Relaxed structures: Y2Pd6B

One point defect at a time was put into Y2Pd6B: B vacancy; Y vacancy; Pd vacancy (12-fold site). The perfect cell has 36 atoms. Its lattice was held, and the atoms relaxed.

A neutral B vacancy in Y2Pd6B (P4/mmm), 36-atom cell, relaxed in r2SCAN:
{"group": "I4/mmm", "cell": {"a": 8.55, "c": 16.056}, "sites": [["B", "2b", 0, 0, 0.5], ["B", "4c", 0, 0.5, 0], ["Pd", "4e", 0, 0, 0.1263], ["Pd", "4e", 0, 0, 0.3709], ["Pd", "8g", 0, 0.5, 0.1303], ["Pd", "8i", 0, 0.2452, 0], ["Pd", "8j", 0, 0.2496, 0.5], ["Pd", "16n", 0, 0.2484, 0.2514], ["Y", "16m", 0.2453, 0.2453, 0.1289]]}

A neutral B vacancy in Y2Pd6B (P4/mmm), 36-atom cell, relaxed in PBEsol:
{"group": "I4/mmm", "cell": {"a": 8.478, "c": 15.924}, "sites": [["B", "2b", 0, 0, 0.5], ["B", "4c", 0, 0.5, 0], ["Pd", "4e", 0, 0, 0.1263], ["Pd", "4e", 0, 0, 0.3704], ["Pd", "8g", 0, 0.5, 0.1308], ["Pd", "8i", 0, 0.2446, 0], ["Pd", "8j", 0, 0.2497, 0.5], ["Pd", "16n", 0, 0.2483, 0.2512], ["Y", "16m", 0.2455, 0.2455, 0.1289]]}

A neutral Y vacancy in Y2Pd6B (P4/mmm), 36-atom cell, relaxed in r2SCAN:
{"group": "I4mm", "cell": {"a": 8.55, "c": 16.056}, "sites": [["B", "8c", 0.2488, 0.2488, 0.0015], ["Pd", "8c", 0.2495, 0.2495, 0.1305], ["Pd", "8c", 0.2497, 0.2497, 0.3705], ["Pd", "8d", 0, 0.2469, 0.2464], ["Pd", "8d", 0, 0.247, 0.7505], ["Pd", "8d", 0, 0.2492, 0.0035], ["Pd", "8d", 0, 0.2493, 0.4985], ["Y", "2a", 0, 0, 0.3649], ["Y", "2a", 0, 0, 0.6295], ["Y", "2a", 0, 0, 0.873], ["Y", "4b", 0, 0.5, 0.1311], ["Y", "4b", 0, 0.5, 0.3678]]}

A neutral Y vacancy in Y2Pd6B (P4/mmm), 36-atom cell, relaxed in PBEsol:
{"group": "I4mm", "cell": {"a": 8.478, "c": 15.924}, "sites": [["B", "8c", 0.2489, 0.2489, 0.0011], ["Pd", "8c", 0.2495, 0.2495, 0.1309], ["Pd", "8c", 0.2497, 0.2497, 0.3696], ["Pd", "8d", 0, 0.2468, 0.2465], ["Pd", "8d", 0, 0.2472, 0.7504], ["Pd", "8d", 0, 0.248, 0.0041], ["Pd", "8d", 0, 0.2495, 0.4985], ["Y", "2a", 0, 0, 0.3654], ["Y", "2a", 0, 0, 0.6294], ["Y", "2a", 0, 0, 0.8731], ["Y", "4b", 0, 0.5, 0.131], ["Y", "4b", 0, 0.5, 0.3682]]}

A neutral Pd vacancy (12-fold site) in Y2Pd6B (P4/mmm), 36-atom cell, relaxed in r2SCAN:
{"group": "Immm", "cell": {"a": 8.55, "b": 8.55, "c": 16.056}, "sites": [["B", "8l", 0, 0.2519, 0.2473], ["Pd", "2b", 0, 0.5, 0.5], ["Pd", "2c", 0, 0, 0.5], ["Pd", "2d", 0, 0.5, 0], ["Pd", "4i", 0, 0, 0.2423], ["Pd", "4j", 0, 0.5, 0.2622], ["Pd", "8k", 0.25, 0.25, 0.25], ["Pd", "8l", 0, 0.2481, 0.3794], ["Pd", "8l", 0, 0.2506, 0.1168], ["Pd", "8n", 0.2461, 0.243, 0.5], ["Y", "8m", 0.2436, 0, 0.1154], ["Y", "8m", 0.2496, 0.5, 0.1239]]}

A neutral Pd vacancy (12-fold site) in Y2Pd6B (P4/mmm), 36-atom cell, relaxed in PBEsol:
{"group": "Immm", "cell": {"a": 8.478, "b": 8.478, "c": 15.924}, "sites": [["B", "8l", 0, 0.2518, 0.2472], ["Pd", "2b", 0, 0.5, 0.5], ["Pd", "2c", 0, 0, 0.5], ["Pd", "2d", 0, 0.5, 0], ["Pd", "4i", 0, 0, 0.2428], ["Pd", "4j", 0, 0.5, 0.2619], ["Pd", "8k", 0.25, 0.25, 0.25], ["Pd", "8l", 0, 0.2484, 0.3798], ["Pd", "8l", 0, 0.2506, 0.1162], ["Pd", "8n", 0.2458, 0.2423, 0.5], ["Y", "8m", 0.2432, 0, 0.1151], ["Y", "8m", 0.2495, 0.5, 0.1241]]}
